Relaxed structures: P63mc MoN(10-10) on Fm-3m ThN(100)

2 cells of MoN(10-10) on 5 of ThN(100), with [1-21-3] along [01-3]; the film is strained by +2.4% and +0.6% in the plane and −0.8% along its normal. The learned potential PET-MAD placed the film on the substrate, for up to three pairs of terminations. DFT then relaxed up to 6 Å on each side of the interface, with the rest of the substrate held and the rest of the film rigid, and the same atoms of each slab alone.

The interface (48 Mo, 73 N and 25 Th atoms), relaxed in r2SCAN+rVV10:
146
Lattice="3.649 7.298 0 -7.298 3.649 0 0 0 40.32" pbc="T T F"
N -1.819 1.828 7.239
Th -3.647 3.646 7.171
Th 0.002 3.646 7.171
N -5.468 5.477 7.239
N -1.819 5.477 7.239
N 1.83 5.477 7.239
Th -3.646 7.295 7.171
Th 0.003 7.295 7.171
N -1.819 9.126 7.239
Th -3.647 10.944 7.171
N -7.295 3.65 9.549
N -3.646 3.65 9.549
N 0.003 3.65 9.549
N -3.646 7.298 9.549
N 0.003 7.298 9.549
Th -1.822 1.822 9.69
Th -5.471 5.471 9.69
Th -1.822 5.471 9.69
Th 1.827 5.471 9.69
Th -1.822 9.12 9.69
Th 0 0 12.193
N -1.825 1.825 12.193
Th -3.649 3.649 12.193
Th 0 3.649 12.193
N -5.473 5.473 12.193
N -1.825 5.474 12.193
N 1.825 5.473 12.193
Th -3.649 7.298 12.193
Th 0 7.298 12.193
N -1.824 9.123 12.193
Th -1.829 1.82 14.839
N -0.013 3.641 14.812
N -7.284 3.658 14.815
Th -5.47 5.479 14.836
Th -1.837 5.477 14.818
Th 1.824 5.475 14.781
N -3.644 7.295 14.801
N -0.007 7.302 14.812
Th -1.812 9.121 14.819
N -3.65 3.65 14.852
N 1.823 5.454 17.032
N -1.788 1.71 17.118
N -5.508 5.584 17.119
N -1.78 5.598 17.103
N -1.873 9.006 17.105
Th 0.004 3.699 17.675
Th -0.004 7.224 17.698
Th -3.655 7.374 17.698
Th -3.643 10.903 17.68
Th -3.649 3.652 17.756
N -5.093 3.401 19.65
N 0.348 5.241 19.591
N -4.012 9.378 19.593
N -2.218 3.917 19.651
Mo -3.318 2.221 20.55
Mo -3.999 5.104 20.544
Mo -1.603 5.864 20.47
Mo 1.57 6.89 20.539
Mo -5.234 7.729 20.537
Mo -2.063 8.753 20.47
Mo -0.326 3.258 20.619
Mo -6.987 4.066 20.622
N -1.395 1.461 21.254
N -5.919 5.864 21.261
N -3.236 6.963 21.264
N -0.429 7.657 21.263
N -3.655 3.66 22.125
N -0.918 4.615 22.113
N 1.819 5.484 22.135
N -2.744 10.009 22.109
Mo -2.719 5.505 22.826
Mo -0.958 9.114 22.827
Mo 0.881 3.678 22.898
Mo 2.742 7.293 22.897
Mo -1.801 2.755 23.04
Mo -5.505 4.574 23.042
Mo -0.026 6.419 23.025
Mo -3.63 8.205 23.026
N -4.563 6.387 23.744
N 0.902 8.241 23.742
N -0.006 1.833 23.776
N -1.829 7.307 23.769
N -4.991 3.092 24.582
N -2.32 4.235 24.581
N 0.48 4.931 24.595
N -4.141 9.696 24.594
Mo -3.064 2.334 25.38
Mo -0.592 3.163 25.399
Mo -6.71 4.159 25.407
Mo -4.24 4.99 25.381
Mo -1.237 5.984 25.407
Mo 1.233 6.814 25.381
Mo -4.888 7.808 25.38
Mo -2.417 8.636 25.399
N -1.35 1.266 26.212
N -5.97 6.071 26.201
N -3.174 6.739 26.212
N -0.497 7.896 26.201
N -3.663 3.671 27.029
N 1.81 5.495 27.029
N -0.924 4.565 27.055
N -2.748 10.038 27.055
Mo -1.877 2.734 27.735
Mo -5.467 4.59 27.731
Mo 0.007 6.414 27.731
Mo -3.702 8.207 27.735
Mo 0.928 3.681 27.977
Mo -2.779 5.475 27.977
Mo 2.694 7.299 27.977
Mo -0.897 9.155 27.977
N -0.019 1.846 28.671
N -4.578 6.396 28.693
N -1.843 7.319 28.671
N 0.895 8.221 28.693
N -5.061 3.304 29.517
N -2.27 4.028 29.518
N 0.412 5.128 29.517
N -4.095 9.501 29.518
Mo -3.309 2.288 30.324
Mo -0.387 3.263 30.316
Mo -6.945 4.062 30.317
Mo -4.019 5.035 30.332
Mo -1.471 5.887 30.317
Mo 1.455 6.859 30.332
Mo -5.134 7.762 30.324
Mo -2.211 8.737 30.316
N -1.41 1.459 31.078
N -5.923 5.865 31.08
N -3.234 6.933 31.078
N -0.45 7.69 31.08
N -3.664 3.662 32.217
N -0.932 4.583 32.212
N 1.81 5.486 32.217
N -2.756 10.057 32.212
Mo 0.906 3.605 32.574
Mo -2.777 5.545 32.58
Mo 2.697 7.369 32.58
Mo -0.919 9.079 32.574
Mo -1.78 2.616 32.676
Mo -5.531 4.722 32.68
Mo -0.057 6.547 32.68
Mo -3.604 8.09 32.676
N -0.012 1.837 33.367
N -4.581 6.407 33.368
N -1.837 7.311 33.367
N 0.893 8.232 33.368

The strained slab of P63mc MoN(10-10) alone (48 Mo and 48 N atoms), relaxed in r2SCAN+rVV10:
96
Lattice="3.649 7.298 0 -7.298 3.649 0 0 0 26.88" pbc="T T F"
N -5.017 3.274 6.697
N -2.283 4.188 6.696
N 0.456 5.098 6.697
N -4.107 9.661 6.696
Mo -3.268 2.435 7.461
Mo -0.438 3.382 7.459
Mo -6.862 4.083 7.458
Mo -4.03 5.025 7.462
Mo -1.388 5.908 7.458
Mo 1.444 6.849 7.462
Mo -5.093 7.909 7.461
Mo -2.262 8.855 7.459
N -1.378 1.478 7.85
N -5.923 5.984 7.85
N -3.202 6.951 7.85
N -0.449 7.809 7.85
N -3.651 3.732 9.013
N -0.913 4.642 9.008
N 1.823 5.556 9.013
N -2.738 10.116 9.008
Mo 0.914 3.719 9.68
Mo -2.735 5.569 9.678
Mo 2.738 7.394 9.678
Mo -0.911 9.192 9.68
Mo -1.821 2.805 9.769
Mo -5.485 4.654 9.769
Mo -0.012 6.478 9.769
Mo -3.645 8.279 9.769
N -0.001 1.905 10.563
N -4.56 6.466 10.552
N -1.825 7.378 10.563
N 0.914 8.291 10.552
N -4.985 3.172 11.374
N -2.314 4.296 11.375
N 0.488 4.996 11.374
N -4.139 9.769 11.375
Mo -3.059 2.403 12.196
Mo -0.588 3.231 12.214
Mo -6.706 4.227 12.223
Mo -4.236 5.058 12.197
Mo -1.232 6.052 12.223
Mo 1.238 6.882 12.197
Mo -4.884 7.876 12.196
Mo -2.412 8.704 12.214
N -1.345 1.334 13.027
N -5.966 6.139 13.017
N -3.17 6.808 13.027
N -0.492 7.964 13.017
N -3.658 3.739 13.845
N 1.815 5.564 13.845
N -0.919 4.633 13.87
N -2.744 10.106 13.87
Mo -5.462 4.658 14.546
Mo 0.012 6.482 14.546
Mo -1.873 2.802 14.55
Mo -3.697 8.275 14.55
Mo 0.932 3.75 14.792
Mo -2.775 5.543 14.792
Mo 2.699 7.367 14.792
Mo -0.892 9.223 14.792
N -0.014 1.914 15.487
N -4.574 6.464 15.508
N -1.839 7.387 15.487
N 0.9 8.289 15.508
N -5.057 3.372 16.333
N -2.265 4.096 16.334
N 0.417 5.196 16.333
N -4.09 9.569 16.334
Mo -3.304 2.357 17.14
Mo -0.382 3.331 17.131
Mo -6.94 4.13 17.132
Mo -4.014 5.103 17.148
Mo -1.467 5.955 17.132
Mo 1.459 6.927 17.148
Mo -5.129 7.83 17.14
Mo -2.207 8.805 17.131
N -1.405 1.528 17.894
N -5.918 5.934 17.895
N -3.23 7.001 17.894
N -0.445 7.758 17.895
N -3.659 3.73 19.033
N -0.927 4.651 19.027
N 1.814 5.554 19.033
N -2.752 10.125 19.027
Mo 0.91 3.673 19.389
Mo -2.772 5.613 19.395
Mo 2.701 7.437 19.395
Mo -0.914 9.147 19.389
Mo -1.775 2.684 19.492
Mo -5.526 4.791 19.496
Mo -0.052 6.615 19.496
Mo -3.6 8.158 19.492
N -0.007 1.906 20.183
N -4.576 6.476 20.183
N -1.832 7.379 20.183
N 0.897 8.3 20.183

The interface (48 Mo, 73 N and 25 Th atoms), relaxed in r2SCAN+rVV10:
146
Lattice="3.649 7.298 0 -7.298 3.649 0 0 0 40.32" pbc="T T F"
N -1.819 1.828 7.241
Th -3.647 3.646 7.172
Th 0.002 3.646 7.172
N -5.468 5.477 7.241
N -1.819 5.477 7.241
N 1.83 5.477 7.241
Th -3.646 7.295 7.172
Th 0.003 7.295 7.172
N -1.819 9.126 7.241
Th -3.647 10.944 7.172
N -7.295 3.65 9.55
N -3.646 3.65 9.55
N 0.003 3.65 9.55
N -3.646 7.298 9.55
N 0.003 7.298 9.55
Th -1.822 1.822 9.691
Th -5.471 5.471 9.691
Th -1.822 5.471 9.691
Th 1.827 5.471 9.691
Th -1.822 9.12 9.691
Th 0 0 12.195
N -1.825 1.825 12.195
Th -3.649 3.649 12.195
Th 0 3.649 12.195
N -5.473 5.473 12.195
N -1.825 5.474 12.195
N 1.825 5.473 12.195
Th -3.649 7.298 12.195
Th 0 7.298 12.195
N -1.824 9.123 12.195
N -0.006 0.004 14.811
Th -1.815 1.82 14.808
N -3.634 3.658 14.805
N 0.002 3.651 14.85
Th -5.477 5.469 14.833
Th -1.818 5.479 14.823
Th 1.815 5.476 14.814
N -3.658 7.29 14.825
N 0.01 7.296 14.806
Th -1.828 9.123 14.772
N -1.821 9.138 17.019
N -1.872 1.709 17.092
N -5.43 5.379 17.111
N -1.84 5.583 17.102
N 1.849 5.61 17.102
Th -3.645 3.59 17.666
Th 0.002 3.662 17.717
Th -3.624 7.331 17.653
Th -0.003 7.367 17.671
Th -3.659 10.875 17.686
N -4.04 2.116 19.591
N -1.456 3.397 19.61
N 1.401 3.944 19.63
N -3.307 8.851 19.57
Mo 2.05 5.867 20.445
Mo -2.145 1.469 20.479
Mo 0.3 2.246 20.518
Mo -5.782 3.218 20.535
Mo -0.395 5.083 20.543
Mo -1.606 7.747 20.482
Mo -3.314 4.103 20.584
Mo -4.045 6.923 20.599
N -0.456 0.372 21.191
N -5.074 5.106 21.177
N -2.292 5.898 21.219
N 0.383 6.954 21.191
N -2.735 2.802 22.097
N 0.03 3.624 22.081
N -4.563 8.351 22.097
N -1.789 9.091 22.103
Mo 0.859 5.513 22.839
Mo -0.985 1.822 22.873
Mo -4.616 3.664 22.873
Mo -1.737 4.648 22.92
Mo -5.375 6.442 22.913
Mo -2.792 7.328 22.913
Mo 0.119 8.258 22.877
Mo -3.544 10.12 22.893
N -6.392 4.697 23.705
N -3.621 5.408 23.716
N -0.925 6.515 23.708
N 1.866 7.24 23.712
N -4.119 2.317 24.533
N 1.348 4.148 24.524
N -1.375 3.203 24.555
N -3.201 8.693 24.567
Mo -2.335 1.379 25.231
Mo -5.924 3.235 25.227
Mo -0.45 5.059 25.227
Mo -4.159 6.853 25.231
Mo 0.47 2.327 25.473
Mo -3.237 4.12 25.473
Mo 2.237 5.944 25.473
Mo -1.354 7.8 25.473
N -0.472 0.482 26.151
N -5.032 5.044 26.177
N -2.297 5.956 26.151
N 0.441 6.869 26.177
N -2.717 2.649 26.998
N -0.038 3.804 27.002
N -4.541 8.122 26.998
N -1.863 9.277 27.002
Mo -0.784 1.892 27.801
Mo -4.431 3.717 27.828
Mo -1.961 4.547 27.802
Mo 1.042 5.541 27.828
Mo -5.611 6.369 27.82
Mo -2.609 7.365 27.801
Mo -0.137 8.194 27.82
Mo -3.785 10.021 27.802
N -6.361 4.481 28.637
N -3.691 5.614 28.634
N -0.888 6.306 28.637
N 1.783 7.439 28.634
N -4.11 2.306 29.478
N -1.374 3.224 29.466
N 1.364 4.131 29.478
N -3.199 8.697 29.466
Mo -2.293 1.44 30.337
Mo 0.439 2.311 30.25
Mo -5.922 3.172 30.343
Mo -3.194 4.122 30.254
Mo -0.449 4.997 30.343
Mo 2.28 5.946 30.254
Mo -4.117 6.914 30.337
Mo -1.386 7.785 30.25
N -0.462 0.479 31.033
N -5.024 5.044 31.03
N -2.286 5.952 31.033
N 0.449 6.868 31.03
N -2.752 2.799 32.133
N 0.005 3.648 32.139
N -4.576 8.272 32.133
N -1.82 9.121 32.139
Mo -0.943 1.735 32.576
Mo -4.655 3.755 32.579
Mo -1.804 4.71 32.584
Mo 0.818 5.58 32.579
Mo -5.381 6.336 32.575
Mo -2.768 7.208 32.576
Mo 0.092 8.16 32.575
Mo -3.628 10.183 32.584
N -6.405 4.632 33.32
N -3.642 5.462 33.321
N -0.932 6.457 33.32
N 1.832 7.286 33.321

The strained slab of P63mc MoN(10-10) alone (48 Mo and 48 N atoms), relaxed in r2SCAN+rVV10:
96
Lattice="3.649 7.298 0 -7.298 3.649 0 0 0 26.88" pbc="T T F"
N -4.099 2.342 6.698
N -1.364 3.259 6.698
N 1.374 4.167 6.698
N -3.189 8.733 6.698
Mo 0.403 2.453 7.433
Mo -3.158 4.048 7.432
Mo 2.316 5.872 7.432
Mo -1.422 7.926 7.433
Mo -2.295 1.495 7.473
Mo -5.902 3.193 7.474
Mo -0.429 5.017 7.474
Mo -4.119 6.968 7.473
N -5.017 5.085 7.845
N 0.456 6.91 7.845
N -0.452 0.512 7.865
N -2.276 5.986 7.865
N -2.734 2.848 9.015
N 0.026 3.67 9.016
N -4.559 8.321 9.015
N -1.799 9.143 9.016
Mo -0.941 1.854 9.719
Mo -4.597 3.714 9.715
Mo -1.77 4.658 9.727
Mo 0.877 5.538 9.715
Mo -5.41 6.449 9.717
Mo -2.766 7.328 9.719
Mo 0.063 8.274 9.717
Mo -3.595 10.132 9.727
N -6.397 4.714 10.563
N -3.613 5.454 10.564
N -0.924 6.538 10.563
N 1.86 7.278 10.564
N -4.103 2.344 11.368
N -1.363 3.248 11.401
N 1.371 4.168 11.368
N -3.187 8.722 11.401
Mo -2.315 1.412 12.094
Mo -5.904 3.268 12.09
Mo -0.431 5.093 12.09
Mo -4.14 6.886 12.094
Mo 0.49 2.36 12.336
Mo -3.217 4.153 12.336
Mo 2.256 5.978 12.336
Mo -1.335 7.833 12.336
N -0.453 0.515 13.014
N -5.013 5.077 13.04
N -2.277 5.989 13.014
N 0.461 6.902 13.04
N -2.697 2.682 13.861
N -0.019 3.837 13.865
N -4.522 8.155 13.861
N -1.843 9.311 13.865
Mo -0.765 1.925 14.664
Mo -4.412 3.75 14.691
Mo -1.941 4.58 14.665
Mo 1.062 5.574 14.691
Mo -5.591 6.403 14.683
Mo -2.59 7.399 14.664
Mo -0.118 8.227 14.683
Mo -3.766 10.054 14.665
N -6.342 4.514 15.5
N -3.671 5.647 15.497
N -0.869 6.339 15.5
N 1.802 7.472 15.497
N -4.091 2.339 16.341
N -1.355 3.257 16.329
N 1.383 4.164 16.341
N -3.18 8.731 16.329
Mo 0.458 2.344 17.113
Mo -3.174 4.155 17.117
Mo 2.299 5.979 17.117
Mo -1.367 7.818 17.113
Mo -2.274 1.473 17.2
Mo -5.903 3.206 17.206
Mo -0.43 5.03 17.206
Mo -4.098 6.947 17.2
N -0.442 0.512 17.896
N -5.005 5.077 17.893
N -2.267 5.985 17.896
N 0.469 6.902 17.893
N -2.733 2.832 18.996
N 0.024 3.681 19.003
N -4.557 8.306 18.996
N -1.8 9.154 19.003
Mo -0.924 1.768 19.439
Mo -4.636 3.788 19.442
Mo -1.784 4.743 19.447
Mo 0.837 5.613 19.442
Mo -5.362 6.369 19.438
Mo -2.748 7.241 19.439
Mo 0.111 8.193 19.438
Mo -3.609 10.216 19.447
N -6.386 4.666 20.183
N -3.623 5.495 20.184
N -0.912 6.49 20.183
N 1.851 7.319 20.184
